Relaxed structures: Cmcm Hf3AlN(001) on P63mc GaN(0001)A

4 cells of Hf3AlN(001) on 8 of GaN(0001)A, with [100] along [11-20]; the film is strained by −2.7% and −3.4% in the plane and +2.5% along its normal. The learned potential PET-MAD placed the film on the substrate, for up to three pairs of terminations. DFT then relaxed up to 6 Å on each side of the interface, with the rest of the substrate held and the rest of the film rigid, and the same atoms of each slab alone.

The interface (12 Al, 72 Ga, 36 Hf and 84 N atoms), relaxed in r2SCAN+rVV10:
204
Lattice="6.3647 0 0 0 11.0241 0 0 0 50.4" pbc="T T F"
N 1.593 0.886 7.342
N 3.21 3.69 7.342
N 6.339 3.689 7.344
N 4.775 6.398 7.342
N 0.028 9.202 7.342
N 3.156 9.201 7.344
Ga 0.217 1.96 7.95
Ga 2.969 1.961 7.948
Ga 1.592 4.343 7.949
Ga 4.775 4.594 7.887
Ga 3.4 7.472 7.95
Ga 6.151 7.473 7.948
Ga 4.775 9.855 7.949
Ga 1.593 10.106 7.887
N 3.195 1.831 9.882
N 6.354 1.831 9.883
N 1.592 4.606 9.882
N 4.775 4.594 9.906
N 0.013 7.343 9.882
N 3.171 7.343 9.883
N 1.593 10.106 9.906
N 4.775 10.118 9.882
Ga 1.593 0.893 10.517
Ga 4.774 0.918 10.515
Ga 3.207 3.688 10.517
Ga 6.343 3.688 10.517
Ga 1.592 6.43 10.515
Ga 4.775 6.405 10.517
Ga 0.024 9.2 10.517
Ga 3.161 9.2 10.517
N 1.591 0.919 12.466
N 4.774 0.919 12.466
N 0 3.675 12.466
N 3.182 3.675 12.466
N 1.591 6.431 12.466
N 4.774 6.431 12.466
N 0 9.187 12.466
N 3.182 9.187 12.466
Ga 0 1.837 13.105
Ga 3.182 1.837 13.105
Ga 1.591 4.593 13.105
Ga 4.774 4.593 13.105
Ga 0 7.349 13.105
Ga 3.182 7.349 13.105
Ga 1.591 10.105 13.105
Ga 4.774 10.105 13.105
N 0 1.837 15.057
N 3.182 1.837 15.057
N 1.591 4.593 15.057
N 4.774 4.593 15.057
N 0 7.349 15.057
N 3.182 7.349 15.057
N 1.591 10.105 15.057
N 4.774 10.105 15.057
Ga 1.591 0.919 15.696
Ga 4.774 0.919 15.696
Ga 0 3.675 15.696
Ga 3.182 3.675 15.696
Ga 1.591 6.431 15.696
Ga 4.774 6.431 15.696
Ga 0 9.187 15.696
Ga 3.182 9.187 15.696
N 1.591 0.919 17.648
N 4.774 0.919 17.648
N 0 3.675 17.648
N 3.182 3.675 17.648
N 1.591 6.431 17.648
N 4.774 6.431 17.648
N 0 9.187 17.648
N 3.182 9.187 17.648
Ga 0 1.837 18.287
Ga 3.182 1.837 18.287
Ga 1.591 4.593 18.287
Ga 4.774 4.593 18.287
Ga 0 7.349 18.287
Ga 3.182 7.349 18.287
Ga 1.591 10.105 18.287
Ga 4.774 10.105 18.287
N 0 1.837 20.24
N 3.182 1.837 20.24
N 1.591 4.593 20.24
N 4.774 4.593 20.24
N 0 7.349 20.24
N 3.182 7.349 20.24
N 1.591 10.105 20.24
N 4.774 10.105 20.24
Ga 1.591 0.919 20.879
Ga 4.774 0.919 20.879
Ga 0 3.675 20.879
Ga 3.182 3.675 20.879
Ga 1.591 6.431 20.879
Ga 4.774 6.431 20.879
Ga 0 9.187 20.879
Ga 3.182 9.187 20.879
N 1.591 0.919 22.831
N 4.774 0.919 22.831
N 0 3.675 22.831
N 3.182 3.675 22.831
N 1.591 6.431 22.831
N 4.774 6.431 22.831
N 0 9.187 22.831
N 3.182 9.187 22.831
Ga 0 1.837 23.47
Ga 3.182 1.837 23.47
Ga 1.591 4.593 23.47
Ga 4.774 4.593 23.47
Ga 0 7.349 23.47
Ga 3.182 7.349 23.47
Ga 1.591 10.105 23.47
Ga 4.774 10.105 23.47
N 0 1.841 25.435
N 3.182 1.853 25.41
N 3.182 7.34 25.434
N 0 7.35 25.415
N 1.588 10.104 25.386
N 4.776 10.104 25.386
N 1.594 4.59 25.478
N 4.771 4.59 25.478
Ga 1.612 0.895 26.033
Ga 4.752 0.894 26.033
Ga 3.182 9.213 26.041
Ga 3.182 3.646 26.084
Ga 0 3.659 26.053
Ga 1.575 6.461 26.076
Ga 4.79 6.461 26.076
Ga 0 9.201 26.064
N 1.627 0.905 27.937
N 4.736 0.905 27.938
N 3.182 9.221 27.937
N 0 9.209 27.962
N 1.559 6.455 28.052
N 4.805 6.455 28.052
N 0 3.666 28.164
N 3.182 3.657 28.179
Ga 6.364 1.695 28.512
Ga 1.596 4.646 28.549
Ga 4.768 4.646 28.551
Ga 3.182 7.417 28.558
Ga 3.181 1.656 28.843
Ga 1.588 10.101 28.758
Ga 4.776 10.101 28.758
Ga 0 7.471 28.88
N 6.363 1.46 30.39
N 3.183 7.528 30.45
Hf 3.182 3.244 31.209
Hf 0 3.275 31.201
N 1.617 4.699 31.301
N 4.749 4.699 31.298
Hf 1.622 8.69 31.258
Hf 4.743 8.69 31.258
Hf 1.566 0.54 31.531
Hf 4.799 0.539 31.533
N 3.182 10.109 31.706
N 0 10.073 31.779
Hf 3.182 6.102 31.9
Hf 0 6.048 32.026
Al 3.182 1.815 33.691
Al 0.001 1.839 33.754
Hf 1.595 4.185 33.822
Hf 4.77 4.185 33.821
Al 1.599 7.407 33.835
Al 4.766 7.407 33.835
Hf 0 9.735 33.86
Hf 3.183 9.739 33.85
Hf 1.596 0.583 35.742
Hf 4.769 0.583 35.742
Hf 0 6.096 35.752
Hf 3.183 6.093 35.767
N 1.591 4.648 36.089
N 4.774 4.648 36.089
N 0 10.16 36.089
N 3.183 10.16 36.089
Hf 0 3.202 36.418
Hf 3.183 3.202 36.418
Hf 1.592 8.714 36.418
Hf 4.774 8.714 36.418
Al 1.594 1.868 38.339
Al 4.776 1.868 38.339
Al 0.003 7.38 38.339
Al 3.185 7.38 38.339
Hf 1.591 5.053 38.35
Hf 4.774 5.053 38.35
Hf 0 10.565 38.35
Hf 3.183 10.565 38.35
Hf 0 3.183 40.273
Hf 3.183 3.183 40.273
Hf 1.591 8.695 40.273
Hf 4.774 8.695 40.273
N 1.589 4.635 40.573
N 4.772 4.635 40.573
N 3.18 10.147 40.573
N 6.363 10.147 40.573
Hf 1.588 0.576 40.951
Hf 4.77 0.576 40.951
Hf 3.179 6.088 40.951
Hf 6.361 6.088 40.951
Hf 1.589 4.162 42.745
Hf 4.772 4.162 42.745
Hf 3.18 9.674 42.745
Hf 6.363 9.674 42.745
Al 3.181 1.787 43.026
Al 6.364 1.787 43.026
Al 1.59 7.299 43.026
Al 4.772 7.299 43.026

The strained slab of Cmcm Hf3AlN(001) alone (12 Al, 36 Hf and 12 N atoms), relaxed in r2SCAN+rVV10:
60
Lattice="6.3647 0 0 0 11.0241 0 0 0 25.6" pbc="T T F"
Hf 3.182 3.165 6.925
Hf 6.364 3.165 6.924
Hf 1.59 8.677 6.924
Hf 4.773 8.677 6.924
N 1.59 4.588 7.103
N 4.773 4.588 7.103
N 3.182 10.1 7.103
N 6.364 10.1 7.103
Hf 1.59 0.539 7.575
Hf 4.773 0.539 7.575
Hf 3.182 6.051 7.575
Hf 6.364 6.051 7.575
Al 3.182 1.9 9.461
Al 6.364 1.9 9.461
Hf 1.59 4.219 9.472
Hf 4.773 4.219 9.472
Al 1.59 7.412 9.461
Al 4.773 7.412 9.461
Hf 3.182 9.731 9.472
Hf 6.364 9.731 9.472
Hf 1.59 0.6 11.395
Hf 4.773 0.6 11.395
Hf 3.181 6.112 11.395
Hf 6.364 6.112 11.395
N 1.59 4.668 11.726
N 4.773 4.668 11.726
N 3.181 10.18 11.726
N 6.364 10.18 11.726
Hf 3.182 3.221 12.055
Hf 6.364 3.221 12.055
Hf 1.591 8.733 12.055
Hf 4.773 8.733 12.055
Al 1.593 1.888 13.976
Al 4.775 1.888 13.976
Hf 1.59 5.072 13.987
Hf 4.773 5.072 13.987
Al 0.002 7.4 13.976
Al 3.184 7.4 13.976
Hf 3.181 10.584 13.987
Hf 6.364 10.584 13.987
Hf 3.182 3.202 15.91
Hf 6.364 3.202 15.91
Hf 1.59 8.714 15.91
Hf 4.773 8.714 15.91
N 1.588 4.654 16.21
N 4.771 4.654 16.21
N 3.179 10.166 16.21
N 6.362 10.166 16.21
Hf 1.586 0.595 16.588
Hf 4.769 0.595 16.588
Hf 3.178 6.107 16.588
Hf 6.36 6.107 16.588
Hf 1.588 4.182 18.383
Hf 4.771 4.182 18.383
Hf 3.179 9.694 18.383
Hf 6.362 9.694 18.383
Al 3.18 1.807 18.663
Al 6.362 1.807 18.663
Al 1.589 7.319 18.663
Al 4.771 7.319 18.663

The interface (12 Al, 72 Ga, 36 Hf and 84 N atoms), relaxed in r2SCAN+rVV10:
204
Lattice="6.3647 0 0 0 11.0241 0 0 0 50.4" pbc="T T F"
N 1.593 0.886 7.538
N 3.21 3.69 7.538
N 6.339 3.689 7.54
N 4.775 6.398 7.538
N 0.028 9.202 7.538
N 3.156 9.201 7.54
Ga 0.217 1.96 8.145
Ga 2.969 1.961 8.144
Ga 1.592 4.343 8.145
Ga 4.775 4.594 8.083
Ga 3.4 7.472 8.145
Ga 6.151 7.473 8.144
Ga 4.775 9.855 8.145
Ga 1.593 10.106 8.083
N 3.195 1.831 10.078
N 6.354 1.831 10.078
N 1.592 4.606 10.078
N 4.775 4.594 10.102
N 0.013 7.343 10.078
N 3.171 7.343 10.078
N 1.593 10.106 10.102
N 4.775 10.118 10.078
Ga 1.593 0.893 10.713
Ga 4.774 0.918 10.711
Ga 3.207 3.688 10.712
Ga 6.343 3.688 10.712
Ga 1.592 6.43 10.711
Ga 4.775 6.405 10.713
Ga 0.024 9.2 10.712
Ga 3.161 9.2 10.712
N 1.591 0.919 12.661
N 4.774 0.919 12.661
N 0 3.675 12.661
N 3.182 3.675 12.661
N 1.591 6.431 12.661
N 4.774 6.431 12.661
N 0 9.187 12.661
N 3.182 9.187 12.661
Ga 0 1.837 13.3
Ga 3.182 1.837 13.3
Ga 1.591 4.593 13.3
Ga 4.774 4.593 13.3
Ga 0 7.349 13.3
Ga 3.182 7.349 13.3
Ga 1.591 10.105 13.3
Ga 4.774 10.105 13.3
N 0 1.837 15.253
N 3.182 1.837 15.253
N 1.591 4.593 15.253
N 4.774 4.593 15.253
N 0 7.349 15.253
N 3.182 7.349 15.253
N 1.591 10.105 15.253
N 4.774 10.105 15.253
Ga 1.591 0.919 15.892
Ga 4.774 0.919 15.892
Ga 0 3.675 15.892
Ga 3.182 3.675 15.892
Ga 1.591 6.431 15.892
Ga 4.774 6.431 15.892
Ga 0 9.187 15.892
Ga 3.182 9.187 15.892
N 1.591 0.919 17.844
N 4.774 0.919 17.844
N 0 3.675 17.844
N 3.182 3.675 17.844
N 1.591 6.431 17.844
N 4.774 6.431 17.844
N 0 9.187 17.844
N 3.182 9.187 17.844
Ga 0 1.837 18.483
Ga 3.182 1.837 18.483
Ga 1.591 4.593 18.483
Ga 4.774 4.593 18.483
Ga 0 7.349 18.483
Ga 3.182 7.349 18.483
Ga 1.591 10.105 18.483
Ga 4.774 10.105 18.483
N 0 1.837 20.435
N 3.182 1.837 20.435
N 1.591 4.593 20.435
N 4.774 4.593 20.435
N 0 7.349 20.435
N 3.182 7.349 20.435
N 1.591 10.105 20.435
N 4.774 10.105 20.435
Ga 1.591 0.919 21.074
Ga 4.774 0.919 21.074
Ga 0 3.675 21.074
Ga 3.182 3.675 21.074
Ga 1.591 6.431 21.074
Ga 4.774 6.431 21.074
Ga 0 9.187 21.074
Ga 3.182 9.187 21.074
N 1.591 0.919 23.027
N 4.774 0.919 23.027
N 0 3.675 23.027
N 3.182 3.675 23.027
N 1.591 6.431 23.027
N 4.774 6.431 23.027
N 0 9.187 23.027
N 3.182 9.187 23.027
Ga 0 1.837 23.666
Ga 3.182 1.837 23.666
Ga 1.591 4.593 23.666
Ga 4.774 4.593 23.666
Ga 0 7.349 23.666
Ga 3.182 7.349 23.666
Ga 1.591 10.105 23.666
Ga 4.774 10.105 23.666
N 3.151 1.82 25.624
N 6.34 1.83 25.628
N 1.586 4.6 25.621
N 4.761 4.587 25.61
N 0.031 7.331 25.624
N 3.206 7.342 25.629
N 1.595 10.111 25.621
N 4.786 10.099 25.609
Ga 4.739 0.904 26.247
Ga 3.17 3.66 26.241
Ga 6.353 3.679 26.226
Ga 4.807 6.417 26.249
Ga 0.012 9.171 26.242
Ga 3.193 9.192 26.226
Ga 1.558 0.915 26.279
Ga 1.623 6.427 26.28
N 4.696 0.905 28.21
N 3.15 3.653 28.167
N 6.334 3.698 28.162
N 4.848 6.418 28.212
N 0.03 9.164 28.168
N 3.211 9.21 28.163
N 1.486 0.935 28.287
N 1.694 6.446 28.288
Ga 6.225 1.898 28.788
Ga 3.318 7.411 28.789
Ga 1.579 4.569 28.877
Ga 4.739 4.58 28.889
Ga 1.601 10.083 28.877
Ga 4.805 10.093 28.889
Ga 3.103 1.853 28.964
Ga 0.077 7.365 28.965
N 6.005 2.098 30.838
N 3.532 7.611 30.84
Al 0.684 3.751 31.225
Al 3.769 3.779 31.225
Al 2.485 9.263 31.226
Al 5.764 9.292 31.226
Hf 4.182 0.697 31.326
Hf 5.352 6.208 31.323
Hf 0.994 0.599 31.354
Hf 2.175 6.112 31.351
Hf 5.604 2.472 33.174
Hf 3.93 7.984 33.174
Hf 2.425 2.465 33.315
Hf 0.745 7.977 33.315
N 0.835 1.007 33.542
N 2.335 6.519 33.541
N 4.021 0.998 33.554
N 5.513 6.51 33.553
Hf 0.741 5.039 33.838
Hf 3.933 5.059 33.836
Hf 2.429 10.551 33.841
Hf 5.601 10.571 33.837
Hf 0.798 1.419 35.809
Hf 3.989 1.421 35.807
Al 5.557 3.75 35.799
Al 2.37 3.761 35.817
Hf 2.371 6.93 35.808
Hf 5.545 6.932 35.806
Al 0.799 9.272 35.817
Al 3.978 9.261 35.8
Hf 0.789 5.065 37.747
Hf 3.972 5.065 37.747
Hf 2.38 10.577 37.747
Hf 5.563 10.577 37.747
N 0.789 0.999 38.078
N 3.972 0.999 38.078
N 2.38 6.511 38.078
N 5.563 6.511 38.078
Hf 2.38 2.453 38.388
Hf 5.562 2.453 38.388
Hf 0.789 7.965 38.388
Hf 3.971 7.965 38.388
Hf 0.791 0.592 40.333
Hf 3.973 0.592 40.333
Al 0.795 3.747 40.341
Al 3.977 3.747 40.341
Hf 2.382 6.104 40.333
Hf 5.564 6.104 40.333
Al 2.386 9.259 40.341
Al 5.569 9.259 40.341
Hf 2.38 2.417 42.272
Hf 5.563 2.417 42.272
Hf 0.789 7.929 42.272
Hf 3.971 7.929 42.272
N 0.79 0.942 42.72
N 3.972 0.942 42.72
N 2.381 6.455 42.72
N 5.563 6.455 42.72
Hf 0.792 5.041 42.864
Hf 3.974 5.041 42.864
Hf 2.383 10.553 42.864
Hf 5.565 10.553 42.864

The strained slab of Cmcm Hf3AlN(001) alone (12 Al, 36 Hf and 12 N atoms), relaxed in r2SCAN+rVV10:
60
Lattice="6.3647 0 0 0 11.0241 0 0 0 25.6" pbc="T T F"
Al 0.79 3.721 6.963
Al 3.972 3.721 6.963
Al 2.38 9.233 6.963
Al 5.563 9.233 6.963
Hf 0.789 0.564 7.207
Hf 3.972 0.564 7.207
Hf 2.381 6.076 7.207
Hf 5.563 6.076 7.207
Hf 2.381 2.458 9.007
Hf 5.563 2.458 9.007
Hf 0.789 7.97 9.007
Hf 3.972 7.97 9.007
N 0.789 0.99 9.373
N 3.972 0.99 9.373
N 2.381 6.502 9.373
N 5.563 6.502 9.373
Hf 0.789 5.056 9.696
Hf 3.972 5.056 9.696
Hf 2.381 10.568 9.696
Hf 5.563 10.569 9.696
Hf 0.789 1.406 11.613
Hf 3.972 1.406 11.613
Al 2.381 3.726 11.613
Al 5.563 3.726 11.613
Hf 2.381 6.918 11.613
Hf 5.563 6.918 11.613
Al 0.79 9.238 11.613
Al 3.972 9.238 11.613
Hf 0.79 5.046 13.55
Hf 3.972 5.046 13.55
Hf 2.381 10.558 13.55
Hf 5.563 10.558 13.55
N 0.79 0.98 13.88
N 3.972 0.98 13.88
N 2.381 6.492 13.88
N 5.563 6.492 13.88
Hf 2.38 2.434 14.19
Hf 5.563 2.434 14.19
Hf 0.789 7.946 14.19
Hf 3.972 7.946 14.19
Hf 0.791 0.573 16.136
Hf 3.974 0.573 16.136
Al 0.795 3.728 16.144
Al 3.978 3.728 16.144
Hf 2.382 6.085 16.136
Hf 5.565 6.085 16.136
Al 2.387 9.24 16.144
Al 5.569 9.24 16.144
Hf 2.381 2.398 18.075
Hf 5.563 2.398 18.075
Hf 0.789 7.91 18.075
Hf 3.972 7.91 18.075
N 0.79 0.923 18.522
N 3.972 0.923 18.522
N 2.381 6.435 18.522
N 5.564 6.435 18.522
Hf 0.792 5.022 18.666
Hf 3.974 5.022 18.666
Hf 2.383 10.534 18.666
Hf 5.566 10.534 18.666

The interface (12 Al, 72 Ga, 36 Hf and 84 N atoms), relaxed in r2SCAN+rVV10:
204
Lattice="6.3647 0 0 0 11.0241 0 0 0 50.4" pbc="T T F"
Ga 3.207 3.675 6.756
Ga 0.025 9.187 6.756
N 3.183 3.672 8.688
N 0.001 9.184 8.688
N 1.587 0.918 8.835
N 4.774 0.918 8.834
N 6.363 3.671 8.836
N 1.592 6.43 8.834
N 4.769 6.43 8.835
N 3.181 9.183 8.836
Ga 6.363 1.836 9.229
Ga 3.181 7.348 9.229
Ga 3.182 1.805 9.28
Ga 1.565 4.607 9.278
Ga 4.8 4.608 9.281
Ga 6.364 7.317 9.28
Ga 1.617 10.12 9.281
Ga 4.747 10.119 9.278
N 0.001 1.837 11.293
N 3.183 1.847 11.289
N 1.601 4.588 11.288
N 4.766 4.588 11.289
N 3.183 7.349 11.293
N 0.001 7.359 11.289
N 1.584 10.1 11.289
N 4.783 10.1 11.288
Ga 1.589 0.92 11.861
Ga 4.778 0.92 11.861
Ga 0.001 3.671 11.861
Ga 3.183 3.675 11.885
Ga 1.596 6.433 11.861
Ga 4.771 6.433 11.861
Ga 0.001 9.187 11.885
Ga 3.184 9.183 11.861
N 1.591 0.919 13.845
N 4.774 0.919 13.845
N 0 3.675 13.845
N 3.182 3.675 13.845
N 1.591 6.431 13.845
N 4.774 6.431 13.845
N 0 9.187 13.845
N 3.182 9.187 13.845
Ga 0 1.837 14.484
Ga 3.182 1.837 14.484
Ga 1.591 4.593 14.484
Ga 4.774 4.593 14.484
Ga 0 7.349 14.484
Ga 3.182 7.349 14.484
Ga 1.591 10.105 14.484
Ga 4.774 10.105 14.484
N 0 1.837 16.436
N 3.182 1.837 16.436
N 1.591 4.593 16.436
N 4.774 4.593 16.436
N 0 7.349 16.436
N 3.182 7.349 16.436
N 1.591 10.105 16.436
N 4.774 10.105 16.436
Ga 1.591 0.919 17.075
Ga 4.774 0.919 17.075
Ga 0 3.675 17.075
Ga 3.182 3.675 17.075
Ga 1.591 6.431 17.075
Ga 4.774 6.431 17.075
Ga 0 9.187 17.075
Ga 3.182 9.187 17.075
N 1.591 0.919 19.027
N 4.774 0.919 19.027
N 0 3.675 19.027
N 3.182 3.675 19.027
N 1.591 6.431 19.027
N 4.774 6.431 19.027
N 0 9.187 19.027
N 3.182 9.187 19.027
Ga 0 1.837 19.666
Ga 3.182 1.837 19.666
Ga 1.591 4.593 19.666
Ga 4.774 4.593 19.666
Ga 0 7.349 19.666
Ga 3.182 7.349 19.666
Ga 1.591 10.105 19.666
Ga 4.774 10.105 19.666
N 0 1.837 21.619
N 3.182 1.837 21.619
N 1.591 4.593 21.619
N 4.774 4.593 21.619
N 0 7.349 21.619
N 3.182 7.349 21.619
N 1.591 10.105 21.619
N 4.774 10.105 21.619
Ga 1.591 0.919 22.258
Ga 4.774 0.919 22.258
Ga 0 3.675 22.258
Ga 3.182 3.675 22.258
Ga 1.591 6.431 22.258
Ga 4.774 6.431 22.258
Ga 0 9.187 22.258
Ga 3.182 9.187 22.258
N 1.591 0.919 24.21
N 4.774 0.919 24.21
N 0 3.675 24.21
N 3.182 3.675 24.21
N 1.591 6.431 24.21
N 4.774 6.431 24.21
N 0 9.187 24.21
N 3.182 9.187 24.21
Ga 0 1.837 24.849
Ga 3.182 1.837 24.849
Ga 1.591 4.593 24.849
Ga 4.774 4.593 24.849
Ga 0 7.349 24.849
Ga 3.182 7.349 24.849
Ga 1.591 10.105 24.849
Ga 4.774 10.105 24.849
N 3.219 1.856 26.85
N 6.327 1.856 26.85
N 1.59 4.568 26.83
N 0.004 7.34 26.753
N 3.178 7.341 26.753
N 1.59 10.115 26.848
N 4.773 10.117 26.779
N 4.773 4.579 26.872
Ga 1.591 0.997 27.34
Ga 4.773 6.462 27.369
Ga 3.229 9.141 27.355
Ga 6.317 9.141 27.355
Ga 4.773 0.876 27.52
Ga 1.591 6.423 27.456
Ga 0.028 3.693 27.556
Ga 3.153 3.693 27.556
N 1.59 0.954 29.32
N 1.59 6.533 29.294
N 4.772 6.568 29.288
N 3.208 9.207 29.306
N 6.337 9.207 29.305
Ga 1.59 10.125 29.334
N 4.773 0.686 29.546
N 3.226 3.648 29.579
N 6.318 3.648 29.579
Ga 4.772 4.764 29.719
Ga 3.208 1.73 30.073
Ga 6.337 1.73 30.073
Ga 0.086 7.315 30.063
Ga 3.094 7.315 30.063
Hf 4.773 9.766 30.572
Hf 0.062 3.786 31.748
Hf 3.116 3.786 31.748
Hf 1.59 9.127 32.012
N 4.772 5.175 32.106
N 3.2 10.561 32.144
N 6.344 10.561 32.144
Hf 1.589 1.06 32.407
N 1.589 5.168 32.35
Hf 4.772 1.044 32.474
Hf 0.011 6.559 32.762
Hf 3.168 6.559 32.762
Al 3.179 2.34 34.42
Al 6.364 2.34 34.42
Hf 3.181 10.25 34.414
Hf 6.362 10.25 34.414
Hf 1.589 4.623 34.538
Hf 4.771 4.631 34.499
Al 4.771 7.944 34.548
Al 1.589 7.971 34.536
Hf 1.589 1.068 36.38
Hf 4.771 1.064 36.371
Hf 3.181 6.582 36.395
Hf 6.362 6.582 36.395
N 1.589 5.133 36.732
N 4.771 5.133 36.732
N 3.18 10.645 36.732
N 6.363 10.645 36.732
Hf 3.181 3.687 37.061
Hf 6.363 3.687 37.061
Hf 1.589 9.199 37.061
Hf 4.772 9.199 37.061
Hf 3.18 0.025 38.993
Hf 6.363 0.025 38.993
Al 1.592 2.353 38.982
Al 4.774 2.353 38.982
Hf 1.589 5.537 38.993
Hf 4.771 5.537 38.993
Al 0.001 7.865 38.982
Al 3.183 7.865 38.982
Hf 3.18 3.667 40.916
Hf 6.363 3.667 40.916
Hf 1.589 9.18 40.916
Hf 4.771 9.18 40.916
N 1.587 5.12 41.216
N 4.769 5.12 41.216
N 3.178 10.632 41.216
N 6.361 10.632 41.216
Hf 1.585 1.061 41.594
Hf 4.768 1.061 41.594
Hf 3.176 6.573 41.594
Hf 6.359 6.573 41.594
Hf 1.587 4.647 43.389
Hf 4.769 4.647 43.389
Hf 3.178 10.159 43.389
Hf 6.361 10.159 43.389
Al 3.179 2.272 43.669
Al 6.361 2.272 43.669
Al 1.588 7.784 43.669
Al 4.77 7.784 43.669
